Relaxed structures: R-3m B6O(0001) on R-3c Al2O3(01-12)

2 cells of B6O(0001) on 2 of Al2O3(01-12), with [11-20] along [01-1-1]; the film is strained by +2.1% and −4.8% in the plane and +0.6% along its normal. The learned potential PET-MAD placed the film on the substrate, for up to three pairs of terminations. DFT then relaxed up to 6 Å on each side of the interface, with the rest of the substrate held and the rest of the film rigid, and the same atoms of each slab alone.

The interface (40 Al, 96 B and 76 O atoms), relaxed in r2SCAN+rVV10:
212
Lattice="0 5.1145 0 -9.4981 0 0 0 0 46.08" pbc="T T F"
O -6.357 1.017 6.746
O -1.608 1.017 6.746
O -5.515 3.575 6.748
O -0.766 3.575 6.748
Al -4.884 0.123 7.155
Al -0.135 0.123 7.155
Al -6.988 2.68 7.155
Al -2.239 2.68 7.155
O -8.568 1.597 7.661
O -3.819 1.597 7.661
O -8.053 4.154 7.661
O -3.304 4.154 7.661
Al -7.141 0.474 8.436
Al -2.392 0.474 8.436
Al -9.48 3.032 8.437
Al -4.731 3.032 8.437
O -6.388 2.291 8.886
O -1.639 2.291 8.886
O -5.484 4.849 8.886
O -0.735 4.849 8.886
O -7.86 0.562 10.162
O -3.111 0.562 10.162
O -8.762 3.118 10.163
O -4.013 3.118 10.163
Al -7.122 2.348 10.548
Al -2.373 2.348 10.548
Al -4.75 4.905 10.549
Al -0.001 4.905 10.549
O -5.669 1.233 11.256
O -0.92 1.233 11.256
O -6.203 3.791 11.256
O -1.454 3.791 11.256
Al -7.124 0.119 11.964
Al -2.375 0.119 11.964
Al -4.749 2.676 11.964
Al 0 2.676 11.964
O -7.851 1.909 12.319
O -3.102 1.909 12.319
O -8.771 4.466 12.319
O -4.022 4.466 12.319
O -6.396 0.206 13.665
O -1.647 0.206 13.665
O -5.476 2.763 13.665
O -0.727 2.763 13.665
Al -7.124 1.996 14.02
Al -2.375 1.996 14.02
Al -4.749 4.553 14.02
Al 0 4.553 14.02
O -8.578 0.881 14.728
O -3.829 0.881 14.728
O -8.044 3.438 14.728
O -3.295 3.438 14.728
Al -4.749 2.323 15.436
Al 0 2.323 15.436
Al -7.124 4.881 15.436
Al -2.375 4.881 15.436
O -6.396 1.556 15.791
O -1.647 1.556 15.791
O -5.476 4.114 15.791
O -0.727 4.114 15.791
O -8.771 2.411 17.137
O -4.022 2.411 17.137
O -7.851 4.968 17.137
O -3.102 4.968 17.137
Al -7.124 1.643 17.492
Al -2.375 1.643 17.492
Al -4.749 4.201 17.492
Al 0 4.201 17.492
O -5.662 0.528 18.225
O -0.923 0.521 18.179
O -6.197 3.087 18.224
O -1.452 3.085 18.198
Al -0.002 1.945 18.892
Al -7.099 4.53 18.935
Al -2.368 4.53 18.911
Al -4.754 1.988 18.954
O -7.825 1.192 19.253
O -3.136 1.194 19.28
O -8.755 3.752 19.263
O -4.004 3.765 19.287
O -0.785 1.963 20.53
O -1.665 4.652 20.605
O -5.436 2.109 20.697
O -6.318 4.642 20.7
Al -7.029 1.298 20.927
Al -0.041 3.902 20.896
Al -2.465 1.234 20.988
Al -4.63 3.866 21.016
O -8.518 0.207 21.602
O -7.961 2.647 21.637
O -3.295 2.736 21.776
O -3.76 0.152 21.898
Al -9.481 1.664 22.188
Al -7.265 4.163 22.397
O -0.548 3.319 22.49
Al -2.156 4.029 22.681
Al -4.632 1.674 22.807
O -1.411 0.732 22.995
O -6.195 0.709 23.067
O -5.811 3.232 23.136
B -1.85 1.208 24.336
B -6.48 0.269 24.431
B -7.929 4.438 24.436
B -3.437 1.926 24.541
B -1.976 2.942 24.506
B -6.365 3.61 24.455
O -8.668 1.933 25.119
O -3.917 4.503 25.342
B -7.855 0.726 25.433
B -0.677 1.996 25.41
B -3.096 0.575 25.514
B -7.811 3.098 25.459
B -5.356 4.518 25.536
B -3.17 3.286 25.612
B -1.43 0.586 26.071
B -1.484 3.32 26.143
B -8.656 4.469 26.059
B -6.203 0.767 26.154
B -3.92 1.907 26.233
B -6.17 3.101 26.154
O -0.637 4.51 26.327
O -5.392 1.922 26.514
B -7.573 0.241 27.159
B -2.75 1.049 27.206
B -1.218 1.94 27.175
B -2.777 2.788 27.248
B -7.563 3.602 27.165
B -6.019 4.492 27.192
B -3.362 0.23 28.538
B -8.131 1.046 28.528
B -0.165 1.923 28.511
B -8.123 2.796 28.531
B -4.927 4.482 28.516
B -3.377 3.601 28.562
O -5.534 1.919 29.342
O -0.784 4.477 29.342
B -9.474 0.556 29.584
B -4.719 0.726 29.584
B -7.006 1.924 29.582
B -4.725 3.114 29.584
B -9.468 3.283 29.584
B -2.257 4.481 29.582
B -7.813 0.56 30.243
B -3.058 0.73 30.241
B -0.774 1.921 30.24
B -3.064 3.117 30.243
B -7.807 3.287 30.241
B -5.523 4.478 30.24
O -2.248 1.924 30.483
O -6.997 4.482 30.483
B -4.4 0.236 31.293
B -9.15 1.051 31.292
B -7.598 1.922 31.308
B -9.149 2.793 31.293
B -4.401 3.608 31.292
B -2.849 4.479 31.308
B -0.214 0.235 32.641
B -4.964 1.051 32.643
B -6.516 1.921 32.629
B -4.963 2.792 32.641
B -0.215 3.608 32.643
B -1.767 4.478 32.629
O -2.368 1.919 33.453
O -7.117 4.477 33.453
B -6.308 0.556 33.695
B -1.553 0.726 33.695
B -3.84 1.924 33.693
B -1.559 3.114 33.695
B -6.302 3.283 33.695
B -8.589 4.481 33.693
B -4.647 0.56 34.353
B -9.39 0.73 34.352
B -7.106 1.921 34.351
B -9.396 3.117 34.353
B -4.641 3.287 34.352
B -2.357 4.478 34.351
O -8.58 1.924 34.593
O -3.831 4.482 34.593
B -1.234 0.236 35.403
B -5.984 1.051 35.403
B -4.432 1.922 35.418
B -5.983 2.793 35.403
B -1.235 3.608 35.403
B -9.181 4.479 35.418
B -6.576 0.231 36.732
B -1.827 1.056 36.732
B -3.36 1.922 36.719
B -1.827 2.788 36.732
B -6.576 3.614 36.732
B -8.109 4.48 36.719
O -8.732 1.921 37.45
O -3.983 4.479 37.45
B -3.182 0.541 37.757
B -7.929 0.745 37.754
B -0.685 1.923 37.772
B -7.931 3.098 37.757
B -3.18 3.303 37.754
B -5.434 4.48 37.772
B -1.5 0.542 38.42
B -6.248 0.748 38.42
B -3.994 1.922 38.437
B -6.249 3.099 38.42
B -1.499 3.305 38.42
B -8.743 4.479 38.437
O -5.447 1.923 38.651
O -0.698 4.48 38.651
B -7.561 0.184 39.378
B -2.81 1.102 39.377
B -1.409 1.923 39.401
B -2.812 2.741 39.378
B -7.559 3.659 39.377
B -6.158 4.481 39.401

The strained slab of R-3m B6O(0001) alone (96 B and 16 O atoms), relaxed in r2SCAN+rVV10:
112
Lattice="0 5.1145 0 -9.4981 0 0 0 0 28" pbc="T T F"
B -6.253 0.083 6.542
B -1.504 0.968 6.542
B -2.939 1.805 6.533
B -1.504 2.64 6.542
B -6.253 3.525 6.542
B -7.688 4.362 6.533
O -8.369 1.804 7.287
O -3.62 4.362 7.287
B -2.812 0.431 7.52
B -7.561 0.62 7.522
B -0.337 1.804 7.503
B -7.561 2.988 7.52
B -2.812 3.177 7.522
B -5.085 4.361 7.503
B -1.15 0.428 8.174
B -5.899 0.623 8.175
B -3.63 1.804 8.165
B -5.899 2.985 8.174
B -1.15 3.18 8.175
B -8.379 4.361 8.165
O -5.091 1.804 8.454
O -0.342 4.362 8.454
B -7.246 0.115 9.224
B -2.497 0.935 9.223
B -0.956 1.804 9.234
B -2.497 2.672 9.224
B -7.246 3.492 9.223
B -5.705 4.361 9.234
B -3.085 0.119 10.568
B -7.835 0.93 10.57
B -9.381 1.803 10.554
B -7.834 2.677 10.568
B -3.086 3.488 10.57
B -4.632 4.36 10.554
O -5.243 1.801 11.375
O -0.494 4.359 11.375
B -9.183 0.438 11.617
B -4.428 0.608 11.617
B -6.715 1.806 11.614
B -4.434 2.996 11.617
B -9.177 3.165 11.617
B -1.966 4.363 11.614
B -7.522 0.442 12.275
B -2.768 0.612 12.274
B -0.483 1.803 12.273
B -2.773 2.999 12.275
B -7.517 3.169 12.274
B -5.232 4.36 12.273
O -1.957 1.806 12.515
O -6.706 4.364 12.515
B -4.109 0.118 13.325
B -8.859 0.933 13.324
B -7.307 1.804 13.34
B -8.858 2.675 13.325
B -4.11 3.49 13.324
B -2.558 4.361 13.34
B -9.422 0.117 14.673
B -4.674 0.933 14.676
B -6.225 1.803 14.661
B -4.673 2.674 14.673
B -9.423 3.49 14.676
B -1.476 4.36 14.661
O -2.077 1.801 15.485
O -6.826 4.359 15.485
B -6.017 0.438 15.727
B -1.262 0.608 15.727
B -3.549 1.806 15.725
B -1.268 2.996 15.727
B -6.011 3.165 15.727
B -8.298 4.363 15.725
B -4.356 0.442 16.386
B -9.1 0.612 16.384
B -6.815 1.803 16.383
B -9.105 2.999 16.386
B -4.351 3.169 16.384
B -2.066 4.36 16.383
O -8.289 1.806 16.625
O -3.54 4.364 16.625
B -0.943 0.118 17.436
B -5.693 0.933 17.435
B -5.692 2.675 17.436
B -0.944 3.49 17.435
B -4.141 1.804 17.451
B -8.89 4.361 17.451
B -6.285 0.113 18.764
B -1.536 0.938 18.764
B -3.069 1.804 18.751
B -1.536 2.671 18.764
B -6.285 3.496 18.764
B -7.818 4.362 18.751
O -8.441 1.803 19.482
O -3.692 4.361 19.482
B -2.891 0.423 19.789
B -7.638 0.627 19.787
B -0.395 1.805 19.804
B -7.64 2.98 19.789
B -2.889 3.185 19.787
B -5.144 4.362 19.804
B -1.209 0.424 20.453
B -5.957 0.63 20.452
B -3.703 1.804 20.47
B -5.958 2.981 20.453
B -1.208 3.187 20.452
B -8.452 4.361 20.47
O -5.156 1.805 20.684
O -0.407 4.362 20.684
B -7.27 0.066 21.41
B -2.519 0.984 21.409
B -1.118 1.805 21.433
B -2.521 2.623 21.41
B -7.268 3.541 21.409
B -5.867 4.362 21.433
